Relaxed structures from a DFT study of the step NH3 → NH2* + H* (NH3 dissociates at a bond to H) on bare Mo(110)

They can include metastable forms, forms that only their symmetry keeps from distorting, and reference structures, such as a clean host or a free molecule. Many lattices were held, and may come from another functional. Learned potentials proposed many of the starting structures, and made any amorphous part.

A slab (3 H, 64 Mo and 1 N atoms), relaxed in r2SCAN+rVV10 with the first 32 atoms held:
68
Lattice="10.8912 0 0 -3.6304 10.2683 0 0 0 19" pbc="T T F"
Mo 0.908 1.284 4.75
Mo 3.63 1.284 4.75
Mo 6.353 1.284 4.75
Mo 9.076 1.284 4.75
Mo 0 3.851 4.75
Mo 2.723 3.851 4.75
Mo 5.446 3.851 4.75
Mo 8.168 3.851 4.75
Mo -0.908 6.418 4.75
Mo 1.815 6.418 4.75
Mo 4.538 6.418 4.75
Mo 7.261 6.418 4.75
Mo -1.815 8.985 4.75
Mo 0.908 8.985 4.75
Mo 3.63 8.985 4.75
Mo 6.353 8.985 4.75
Mo 0 0 6.973
Mo 2.723 0 6.973
Mo 5.446 0 6.973
Mo 8.168 0 6.973
Mo -0.908 2.567 6.973
Mo 1.815 2.567 6.973
Mo 4.538 2.567 6.973
Mo 7.261 2.567 6.973
Mo -1.815 5.134 6.973
Mo 0.908 5.134 6.973
Mo 3.63 5.134 6.973
Mo 6.353 5.134 6.973
Mo -2.723 7.701 6.973
Mo 0 7.701 6.973
Mo 2.723 7.701 6.973
Mo 5.446 7.701 6.973
Mo 0.891 1.286 9.194
Mo 3.613 1.296 9.212
Mo 6.35 1.294 9.202
Mo 9.076 1.284 9.197
Mo 0.008 3.837 9.199
Mo 2.73 3.836 9.216
Mo 5.461 3.849 9.202
Mo 8.171 3.846 9.205
Mo -0.91 6.416 9.2
Mo 1.809 6.418 9.186
Mo 4.534 6.419 9.207
Mo 7.259 6.424 9.202
Mo -1.814 8.983 9.209
Mo 0.912 8.985 9.189
Mo 3.633 8.986 9.199
Mo 6.352 8.985 9.205
Mo 8.163 0.006 11.322
Mo 10.884 0.007 11.324
Mo -0.885 2.561 11.323
Mo 7.259 2.556 11.338
Mo -1.804 5.126 11.315
Mo 0.903 5.144 11.319
Mo 6.345 5.142 11.346
Mo 3.613 5.205 11.278
Mo 0.012 7.692 11.322
Mo 2.705 7.72 11.326
Mo 5.459 7.699 11.332
Mo 8.146 7.689 11.323
Mo -0.917 10.228 11.279
Mo 1.816 10.261 11.314
Mo 4.525 2.519 11.444
Mo 1.818 2.614 11.429
H 5.996 3.477 12.465
N 3.15 2.585 13.133
H 3.188 1.77 13.739
H 3.116 3.408 13.729

A slab (3 H, 64 Mo and 1 N atoms), relaxed in rev-vdW-DF2 with the first 32 atoms held:
68
Lattice="10.8912 0 0 -3.6304 10.2683 0 0 0 19" pbc="T T F"
Mo 0.908 1.284 4.75
Mo 3.63 1.284 4.75
Mo 6.353 1.284 4.75
Mo 9.076 1.284 4.75
Mo 0 3.851 4.75
Mo 2.723 3.851 4.75
Mo 5.446 3.851 4.75
Mo 8.168 3.851 4.75
Mo -0.908 6.418 4.75
Mo 1.815 6.418 4.75
Mo 4.538 6.418 4.75
Mo 7.261 6.418 4.75
Mo -1.815 8.985 4.75
Mo 0.908 8.985 4.75
Mo 3.63 8.985 4.75
Mo 6.353 8.985 4.75
Mo 0 0 6.973
Mo 2.723 0 6.973
Mo 5.446 0 6.973
Mo 8.168 0 6.973
Mo -0.908 2.567 6.973
Mo 1.815 2.567 6.973
Mo 4.538 2.567 6.973
Mo 7.261 2.567 6.973
Mo -1.815 5.134 6.973
Mo 0.908 5.134 6.973
Mo 3.63 5.134 6.973
Mo 6.353 5.134 6.973
Mo -2.723 7.701 6.973
Mo 0 7.701 6.973
Mo 2.723 7.701 6.973
Mo 5.446 7.701 6.973
Mo 0.892 1.287 9.189
Mo 3.613 1.297 9.206
Mo 6.349 1.294 9.198
Mo 9.076 1.284 9.191
Mo 0.008 3.838 9.194
Mo 2.731 3.835 9.212
Mo 5.461 3.848 9.197
Mo 8.172 3.846 9.2
Mo -0.911 6.417 9.195
Mo 1.809 6.419 9.182
Mo 4.536 6.421 9.2
Mo 7.258 6.423 9.195
Mo -1.815 8.982 9.203
Mo 0.911 8.985 9.184
Mo 3.633 8.985 9.193
Mo 6.353 8.986 9.199
Mo 8.163 0.005 11.315
Mo 10.884 0.006 11.317
Mo -0.885 2.561 11.319
Mo 7.264 2.553 11.329
Mo -1.806 5.127 11.308
Mo 0.904 5.144 11.314
Mo 6.343 5.143 11.339
Mo 3.617 5.203 11.271
Mo 0.012 7.691 11.317
Mo 2.705 7.722 11.321
Mo 5.457 7.7 11.325
Mo 8.147 7.689 11.317
Mo -0.92 10.229 11.272
Mo 1.814 10.263 11.308
Mo 4.525 2.519 11.437
Mo 1.813 2.616 11.419
H 6 3.471 12.468
N 3.146 2.579 13.124
H 3.181 1.754 13.733
H 3.114 3.409 13.726

A slab (3 H, 64 Mo and 1 N atoms), relaxed in PBEsol with the first 32 atoms held:
68
Lattice="10.8912 0 0 -3.6304 10.2683 0 0 0 19" pbc="T T F"
Mo 0.908 1.284 4.75
Mo 3.63 1.284 4.75
Mo 6.353 1.284 4.75
Mo 9.076 1.284 4.75
Mo 0 3.851 4.75
Mo 2.723 3.851 4.75
Mo 5.446 3.851 4.75
Mo 8.168 3.851 4.75
Mo -0.908 6.418 4.75
Mo 1.815 6.418 4.75
Mo 4.538 6.418 4.75
Mo 7.261 6.418 4.75
Mo -1.815 8.985 4.75
Mo 0.908 8.985 4.75
Mo 3.63 8.985 4.75
Mo 6.353 8.985 4.75
Mo 0 0 6.973
Mo 2.723 0 6.973
Mo 5.446 0 6.973
Mo 8.168 0 6.973
Mo -0.908 2.567 6.973
Mo 1.815 2.567 6.973
Mo 4.538 2.567 6.973
Mo 7.261 2.567 6.973
Mo -1.815 5.134 6.973
Mo 0.908 5.134 6.973
Mo 3.63 5.134 6.973
Mo 6.353 5.134 6.973
Mo -2.723 7.701 6.973
Mo 0 7.701 6.973
Mo 2.723 7.701 6.973
Mo 5.446 7.701 6.973
Mo 0.892 1.286 9.166
Mo 3.612 1.295 9.182
Mo 6.349 1.294 9.175
Mo 9.076 1.284 9.169
Mo 0.008 3.838 9.171
Mo 2.732 3.837 9.187
Mo 5.46 3.849 9.172
Mo 8.172 3.846 9.177
Mo -0.911 6.416 9.172
Mo 1.81 6.418 9.16
Mo 4.536 6.421 9.178
Mo 7.259 6.423 9.172
Mo -1.816 8.982 9.181
Mo 0.911 8.985 9.162
Mo 3.634 8.986 9.171
Mo 6.353 8.986 9.176
Mo 3.619 5.203 11.221
Mo -0.92 10.228 11.22
Mo 8.163 0.005 11.262
Mo 10.882 0.005 11.264
Mo -0.884 2.562 11.265
Mo 7.261 2.554 11.276
Mo -1.804 5.126 11.255
Mo 0.906 5.145 11.261
Mo 6.345 5.143 11.284
Mo 0.013 7.69 11.262
Mo 2.706 7.721 11.266
Mo 5.456 7.701 11.27
Mo 8.147 7.689 11.262
Mo 1.815 10.261 11.255
Mo 4.524 2.519 11.378
Mo 1.815 2.618 11.362
H 5.986 3.475 12.384
N 3.148 2.575 13.044
H 3.186 1.747 13.649
H 3.111 3.406 13.646
